Relaxed surfaces of NaAl22As13Te14 (F-43m)

Miller indices refer to the conventional cell with roughly a = 17.4 Å. A slab's termination, or an adsorbate's site, needn't be the most stable one. Unless it was free, the lattice is the bulk crystal's, which may come from another functional.

A (110) slab (44 Al, 26 As, 2 Na and 28 Te atoms), relaxed in r2SCAN with the first 33 atoms held:
100
Lattice="12.3864 0 0 0 17.517 0 0 0 25.2487" pbc="T T F"
As 0 0 11.645
Al 6.193 1.371 11.645
Al 2.064 1.459 11.645
Al 10.323 1.459 11.645
Te 0 5.825 11.645
Te 3.936 5.975 11.645
Te 8.45 5.975 11.645
Al 6.193 7.387 11.645
Na 0 8.759 11.645
Te 0 11.692 11.645
Te 4.235 11.753 11.645
Te 8.151 11.753 11.645
Al 2.007 13.236 11.645
Al 10.379 13.236 11.645
As 4.101 17.514 11.645
As 8.285 17.514 11.645
Te 6.193 14.522 13.603
As 2.049 2.9 13.698
As 10.337 2.9 13.698
Al 0 4.281 13.652
Te 2.074 8.759 13.72
As 6.193 8.761 13.737
Te 10.312 8.759 13.72
As 2.052 14.617 13.694
As 10.334 14.617 13.694
Al 0 16.058 13.709
Al 4.031 16.098 13.669
Al 8.355 16.098 13.669
Al 4.066 4.379 13.772
Al 8.32 4.379 13.772
Al 4.169 10.178 13.808
Al 8.217 10.178 13.808
Te 6.193 2.783 13.903
Te 0 12.334 6.677
Te 4.102 17.457 7.268
Te 8.285 17.457 7.268
Te 0 5.645 7.444
As 4.206 5.621 7.449
As 8.181 5.621 7.449
As 4.155 11.746 7.357
As 8.232 11.746 7.357
As 0 17.326 7.414
Al 1.949 1.012 8.048
Al 10.437 1.012 8.048
Al 6.193 12.855 7.989
Al 2.132 12.987 7.97
Al 10.255 12.987 7.97
Al 2.298 6.885 8.153
Al 6.193 6.851 8.151
Al 10.089 6.885 8.153
Te 1.867 9.141 9.099
Te 10.519 9.141 9.099
Te 6.193 2.695 9.366
Al 4.174 10.318 9.382
Al 8.213 10.318 9.382
Al 4.121 4.338 9.547
Al 8.266 4.338 9.547
Al 4.023 16.22 9.543
Al 8.364 16.22 9.543
As 2.086 2.875 9.601
As 10.301 2.875 9.601
As 6.193 8.831 9.566
Al 0 16.118 9.581
Al 0 4.173 9.702
As 2.062 14.713 9.672
As 10.324 14.713 9.672
Te 6.193 14.715 9.774
Te 0 11.692 15.548
As 0 0.02 15.701
Te 4.225 0.086 15.736
Te 8.161 0.086 15.736
Al 2.047 1.431 15.733
Al 10.34 1.431 15.733
As 4.157 11.75 15.692
As 8.229 11.75 15.692
As 4.157 5.841 15.755
As 8.23 5.841 15.755
Al 6.193 7.307 15.798
Al 2.165 13.236 15.796
Al 10.222 13.236 15.796
Te 0 5.715 15.933
Al 2.128 7.347 15.896
Al 10.259 7.347 15.896
Al 6.193 13.144 16.079
Al 4.118 9.873 17.242
Al 8.268 9.873 17.242
Al 0 9.722 17.254
Al 0 15.624 17.265
Al 4.163 4.045 17.403
Al 8.224 4.045 17.403
As 6.193 8.69 17.817
Te 2.033 2.815 17.951
Te 10.353 2.815 17.951
As 2.102 8.671 17.97
As 10.285 8.671 17.97
Te 2.24 14.64 17.954
Te 10.147 14.64 17.954
Na 6.193 16.744 18.032
Te 6.193 13.811 18.469
Te 6.193 3.3 18.74

A (331) slab (66 Al, 39 As, 3 Na and 42 Te atoms), relaxed in r2SCAN with the first 50 atoms held:
150
Lattice="12.3864 0 0 6.1932 26.9955 0 0 0 26.4251" pbc="T T F"
Na 6.193 18.471 11.429
Al 12.386 17.136 11.743
Al 10.224 26.079 11.715
Al 14.549 26.079 11.715
Al 2.162 8.1 11.794
Al 6.193 8.052 11.764
Al 10.224 8.1 11.794
Al 6.193 26.049 11.763
Te 12.386 24.53 12.012
As 4.141 6.653 12.109
As 8.246 6.653 12.109
Te 6.193 15.616 12.102
Te 10.129 15.762 12.067
Te 14.644 15.762 12.067
As 8.246 24.643 12.079
As 16.527 24.643 12.079
Te 12.386 6.582 12.22
Al 2.024 2.306 13.017
Al 10.362 2.306 13.017
Al 12.386 11.28 13.123
Al 4.129 11.366 13.103
Al 8.257 11.366 13.103
Al 10.362 20.348 13.208
Al 14.41 20.348 13.208
Te 4.119 0.945 13.429
Te 8.267 0.945 13.429
As 12.386 0.943 13.411
As 6.193 9.946 13.438
As 10.295 9.943 13.439
As 14.478 9.943 13.439
Te 8.267 18.946 13.447
Te 16.505 18.946 13.447
As 12.386 18.953 13.464
Al 4.186 5.778 14.42
Al 8.2 5.778 14.42
Al 6.193 14.573 14.409
Al 8.32 23.666 14.382
Al 16.453 23.666 14.382
Al 10.259 14.696 14.504
Al 14.513 14.696 14.504
Al 12.386 23.598 14.521
Te 6.193 22.083 14.621
Te 1.958 4.336 14.76
Te 6.193 4.276 14.774
Te 10.429 4.336 14.76
As 4.144 13.239 14.77
As 8.242 13.239 14.77
As 10.337 22.243 14.794
As 14.435 22.243 14.794
Te 12.386 13.173 14.996
Te 12.386 24.023 7.343
Te 12.386 3.301 7.777
Te 4.001 5.463 7.908
Te 8.386 5.463 7.908
Na 12.386 6.746 8.018
Te 6.193 14.535 8.019
As 8.291 23.704 7.962
As 16.482 23.704 7.962
As 10.386 14.511 8.089
As 14.387 14.511 8.089
Al 10.225 25.113 8.212
Al 14.548 25.113 8.212
Al 6.193 6.655 8.353
Al 6.193 24.849 8.385
Al 3.913 15.9 8.499
Al 8.474 15.9 8.499
Te 4.29 18.392 8.539
Te 8.097 18.392 8.539
Al 12.386 15.799 8.592
Al 1.815 1.658 9.206
Al 10.571 1.658 9.206
As 6.193 8.921 9.34
Te 10.437 8.985 9.283
Te 14.336 8.985 9.283
As 4.007 0.241 9.37
As 8.38 0.241 9.37
As 12.386 0.03 9.491
As 12.386 18.06 9.464
Al 6.193 1.314 9.597
Al 4.126 10.159 9.656
Al 8.261 10.159 9.656
Al 10.078 18.87 10.117
Al 14.695 18.87 10.117
Al 8.215 22.895 10.321
Al 16.558 22.895 10.321
Al 12.386 4.486 10.419
Al 10.306 13.704 10.398
Al 14.466 13.704 10.398
Te 6.193 21.333 10.409
Al 4.072 4.852 10.452
Al 8.315 4.852 10.452
Al 6.193 13.591 10.545
Te 12.386 12.102 10.611
Te 10.43 21.394 10.694
Te 14.343 21.394 10.694
As 4.124 12.285 10.763
As 8.263 12.285 10.763
As 2.121 3.398 10.862
As 10.265 3.398 10.862
Te 6.193 3.373 11.149
Te 12.386 7.583 15.73
Al 2.224 9.061 15.823
Al 10.162 9.061 15.823
Al 12.386 18.046 15.838
Al 12.386 0.283 15.872
Al 6.193 8.983 15.894
Al 8.338 18.018 15.919
Al 16.435 18.018 15.919
Na 6.193 1.563 16.087
As 4.149 7.534 16.074
As 8.238 7.534 16.074
As 10.376 16.569 16.074
As 14.397 16.569 16.074
Te 8.424 25.728 16.115
Te 16.349 25.728 16.115
Te 12.386 25.524 16.235
Te 6.193 16.464 16.269
Al 4.221 12.168 17.093
Al 8.166 12.168 17.093
Al 6.193 20.855 17.098
Al 10.321 21.098 17.108
Al 14.452 21.098 17.108
Al 1.856 3.534 17.399
Al 10.53 3.534 17.399
As 6.193 10.813 17.467
As 12.386 19.801 17.48
Te 10.38 10.895 17.552
Te 14.392 10.895 17.552
As 8.305 19.747 17.593
As 16.468 19.747 17.593
As 12.386 1.916 17.659
Al 12.386 6.323 18.023
Al 8.451 23.891 17.986
Al 16.322 23.891 17.986
Te 4.401 3.283 18.115
Te 7.986 3.283 18.115
Al 4.203 5.982 18.13
Al 8.183 5.982 18.13
Al 10.365 15.214 18.12
Al 14.408 15.214 18.12
Al 12.386 23.744 18.078
Te 4.172 14.139 18.845
Te 8.215 14.139 18.845
As 1.944 5.41 19.041
As 10.442 5.41 19.041
As 10.33 22.812 18.958
As 14.443 22.812 18.958
Te 6.193 22.938 18.97
Te 6.193 6.89 19.548
Te 12.386 14.914 19.612

A (311) slab (44 Al, 26 As, 2 Na and 28 Te atoms), relaxed in r2SCAN with the first 50 atoms held:
100
Lattice="12.3864 0 0 -6.1932 20.5405 0 0 0 28.6579" pbc="T T F"
As 4.144 1.226 12.344
As 8.242 1.226 12.344
As -2.052 8.086 12.307
As 2.052 8.086 12.307
Te -4.119 14.947 12.336
Te 4.119 14.947 12.336
As 0 14.964 12.341
Te 6.193 7.963 12.354
Te 0 1.361 12.537
Al 2.007 5.644 12.683
Al 10.379 5.644 12.683
Al 0 12.487 12.692
Al -2.064 19.295 12.772
Al 2.064 19.295 12.772
Al 6.193 19.258 12.852
Te 4.235 5.012 14.024
Te 8.151 5.012 14.024
Te -2.257 11.884 13.969
Te 2.257 11.884 13.969
Te 0 4.985 14.08
Te 6.193 11.82 14.105
As -4.101 18.672 14.094
As 0 18.673 14.092
As 4.101 18.672 14.094
Al 4.169 2.384 14.527
Al 8.217 2.384 14.527
Al -2.127 9.28 14.505
Al 2.127 9.28 14.505
Al -4.031 16.237 14.513
Al 0 16.184 14.532
Al 4.031 16.237 14.513
Al 6.193 9.347 14.645
As 6.193 1.844 15.839
Te 2.074 1.859 15.848
Te 10.312 1.859 15.848
As -2.052 15.583 15.842
As 2.052 15.583 15.842
Te 0 8.482 15.894
As 4.144 8.717 15.875
As 8.242 8.717 15.875
Te 6.193 15.625 15.966
Al -4.031 19.899 16.239
Al 4.031 19.899 16.239
Al -2.127 13.128 16.319
Al 2.127 13.128 16.319
Al 0 19.918 16.292
Al 4.169 6.296 16.371
Al 8.217 6.296 16.371
Al 6.193 12.978 16.357
Na 0 3.735 16.733
Al 0 2.898 8.45
Te 6.193 0.797 8.61
Te 2.158 0.96 8.636
Te 10.228 0.96 8.636
Te -2.155 14.38 8.706
Te 2.155 14.38 8.706
Te 4.169 10.794 9.54
Te 8.217 10.794 9.54
Al -1.941 12.086 9.729
Al 1.941 12.086 9.729
Al 0 19.079 9.749
Al -4.06 19.236 9.805
Al 4.06 19.236 9.805
Al 0 5.442 10.221
As 2.25 4.521 10.485
As 10.136 4.521 10.485
Te 6.193 17.84 10.465
As -2.049 18.058 10.539
As 2.049 18.058 10.539
As 0 10.935 10.609
Al 0 8.199 10.903
Al -2.01 15.55 11.046
Al 2.01 15.55 11.046
Al 6.193 1.355 11.115
Al 2.158 2.121 11.091
Al 10.228 2.121 11.091
Na 6.193 12.875 11.198
Al 4.016 9.096 11.416
Al 8.37 9.096 11.416
As 4.126 12.547 17.648
As 8.26 12.547 17.648
Te 6.193 19.252 17.577
As -2.059 19.461 17.608
As 2.059 19.461 17.608
Al -1.61 17.164 17.671
Al 1.61 17.164 17.671
As 6.193 6.61 17.799
Te 0 12.607 17.778
Al 3.945 10.118 17.931
Al 8.441 10.118 17.931
Te 2.449 5.262 17.995
Te 9.938 5.262 17.995
Al 0 9.969 18.177
As 6.193 8.905 18.413
Al -1.678 7.24 19.4
Al 1.678 7.24 19.4
As -2.081 9.577 19.417
As 2.081 9.577 19.417
Te 0 16.275 19.444
Te 0 6.384 21.134

A (111) slab (44 Al, 26 As, 2 Na and 28 Te atoms), relaxed in r2SCAN with the first 59 atoms held:
100
Lattice="12.3864 0 0 -6.1932 10.7269 0 0 0 34.2552" pbc="T T F"
As 4.141 0.025 11.677
As 8.246 0.025 11.677
As 2.092 3.574 11.677
As 6.193 3.576 11.675
As 10.295 3.574 11.677
As 4.144 7.129 11.677
As 8.242 7.129 11.677
Te 0 0 11.806
Te 0 7.151 11.911
Al 4.186 0.08 14.147
Al 8.2 0.08 14.147
Al 2.162 3.585 14.147
Al 10.224 3.585 14.147
Al 4.169 7.062 14.147
Al 8.217 7.062 14.147
Al 6.193 3.576 14.203
Te 0 2.261 15.003
As 4.141 2.391 15.022
As 8.246 2.391 15.022
As 6.193 5.946 15.022
Te -2.074 5.954 15.038
Te 2.074 5.954 15.038
Te 0 9.546 15.038
Te -4.235 9.597 15.003
Te 4.235 9.597 15.003
Na 0 7.151 16.732
Al 4.066 2.348 17.523
Al 8.32 2.348 17.523
Al 6.193 6.032 17.523
Al 0 2.337 17.678
Al -4.169 9.558 17.678
Al 4.169 9.558 17.678
Te 6.193 0.969 18.339
Te 3.936 4.879 18.339
Te 8.45 4.879 18.339
As 2.049 1.183 18.438
As 10.337 1.183 18.438
Te 0 4.756 18.425
Te -2.074 8.349 18.425
Te 2.074 8.349 18.425
As 6.193 8.361 18.438
Al 2.064 1.192 20.946
Al 10.323 1.192 20.946
Al 6.193 8.344 20.946
Al 6.193 1.12 20.997
Al 0 4.655 20.955
Al 4.066 4.804 20.997
Al 8.32 4.804 20.997
Al -2.162 8.4 20.955
Al 2.162 8.4 20.955
As 0 0 21.789
As -2.049 3.553 21.79
As 2.049 3.553 21.79
As -4.141 7.176 21.79
As 4.141 7.176 21.79
As -2.092 10.725 21.79
As 2.092 10.725 21.79
Te 0 7.151 21.919
Te 6.193 3.576 22.025
Al -2.08 5.95 7.349
Al 2.08 5.95 7.349
Al 0 9.553 7.349
Te 2.009 1.16 8.167
Te 10.377 1.16 8.167
Al 4.166 2.405 8.242
Al 8.22 2.405 8.242
Te 0 4.523 8.23
Al 6.193 5.917 8.242
Te 6.193 8.407 8.167
Te -2.276 8.466 8.23
Te 2.276 8.466 8.23
As 6.193 1.143 8.383
As 4.086 4.792 8.383
As 8.3 4.792 8.383
Al 2.155 1.244 10.782
Al 10.231 1.244 10.782
Al 6.193 8.238 10.782
Al 6.193 1.182 10.916
Al 0 4.699 10.878
Al 4.121 4.772 10.916
Al 8.266 4.772 10.916
Al -2.124 8.377 10.878
Al 2.124 8.377 10.878
Al 0 0 24.308
Al -1.869 3.538 24.263
Al 1.869 3.538 24.263
Al -4.063 7.339 24.263
Al 4.063 7.339 24.263
Al -2.194 10.577 24.263
Al 2.194 10.577 24.263
As 0 2.305 25.28
As -4.197 9.574 25.28
As 4.197 9.574 25.28
Te 3.873 2.236 25.402
Te 8.514 2.236 25.402
Te -2.106 5.936 25.37
Te 2.106 5.936 25.37
Te 6.193 6.255 25.402
Te 0 9.583 25.37
Na 6.193 3.576 26.903

A (111) slab (44 Al, 26 As, 2 Na and 28 Te atoms), relaxed in r2SCAN with the first 59 atoms held:
100
Lattice="12.3864 0 0 -6.1932 10.7269 0 0 0 34.2552" pbc="T T F"
As 4.141 0.025 11.677
As 8.246 0.025 11.677
As 2.092 3.574 11.677
As 6.193 3.576 11.675
As 10.295 3.574 11.677
As 4.144 7.129 11.677
As 8.242 7.129 11.677
Te 0 0 11.806
Te 0 7.151 11.911
Al 4.186 0.08 14.147
Al 8.2 0.08 14.147
Al 2.162 3.585 14.147
Al 10.224 3.585 14.147
Al 4.169 7.062 14.147
Al 8.217 7.062 14.147
Al 6.193 3.576 14.203
Te 0 2.261 15.003
As 4.141 2.391 15.022
As 8.246 2.391 15.022
As 6.193 5.946 15.022
Te -2.074 5.954 15.038
Te 2.074 5.954 15.038
Te 0 9.546 15.038
Te -4.235 9.597 15.003
Te 4.235 9.597 15.003
Na 0 7.151 16.732
Al 4.066 2.348 17.523
Al 8.32 2.348 17.523
Al 6.193 6.032 17.523
Al 0 2.337 17.678
Al -4.169 9.558 17.678
Al 4.169 9.558 17.678
Te 6.193 0.969 18.339
Te 3.936 4.879 18.339
Te 8.45 4.879 18.339
As 2.049 1.183 18.438
As 10.337 1.183 18.438
Te 0 4.756 18.425
Te -2.074 8.349 18.425
Te 2.074 8.349 18.425
As 6.193 8.361 18.438
Al 2.064 1.192 20.946
Al 10.323 1.192 20.946
Al 6.193 8.344 20.946
Al 6.193 1.12 20.997
Al 0 4.655 20.955
Al 4.066 4.804 20.997
Al 8.32 4.804 20.997
Al -2.162 8.4 20.955
Al 2.162 8.4 20.955
As 0 0 21.789
As -2.049 3.553 21.79
As 2.049 3.553 21.79
As -4.141 7.176 21.79
As 4.141 7.176 21.79
As -2.092 10.725 21.79
As 2.092 10.725 21.79
Te 0 7.151 21.919
Te 6.193 3.576 22.025
Al -2.067 5.958 7.326
Al 2.067 5.958 7.326
Al 0 9.538 7.326
Te 2.008 1.16 8.165
Te 10.378 1.16 8.165
Al 4.167 2.406 8.231
Al 8.219 2.406 8.231
Te 0 4.525 8.237
Al 6.193 5.915 8.231
Te 6.193 8.408 8.165
Te -2.275 8.465 8.237
Te 2.275 8.465 8.237
As 6.193 1.135 8.38
As 4.08 4.796 8.38
As 8.307 4.796 8.38
Al 2.155 1.244 10.779
Al 10.231 1.244 10.779
Al 6.193 8.238 10.779
Al 6.193 1.182 10.913
Al 0 4.698 10.879
Al 4.121 4.772 10.913
Al 8.266 4.772 10.913
Al -2.124 8.378 10.879
Al 2.124 8.378 10.879
Al 0 0 24.321
Al -1.92 3.543 24.278
Al 1.92 3.543 24.278
Al -4.085 7.293 24.278
Al 4.085 7.293 24.278
Al -2.165 10.618 24.278
Al 2.165 10.618 24.278
As 0 2.328 25.168
As -4.177 9.563 25.168
As 4.177 9.563 25.168
Te 4.012 2.316 25.327
Te 8.374 2.316 25.327
Te 6.193 6.094 25.327
Te -2.077 5.952 25.353
Te 2.077 5.952 25.353
Te 0 9.549 25.353
Na 6.193 3.576 27.056
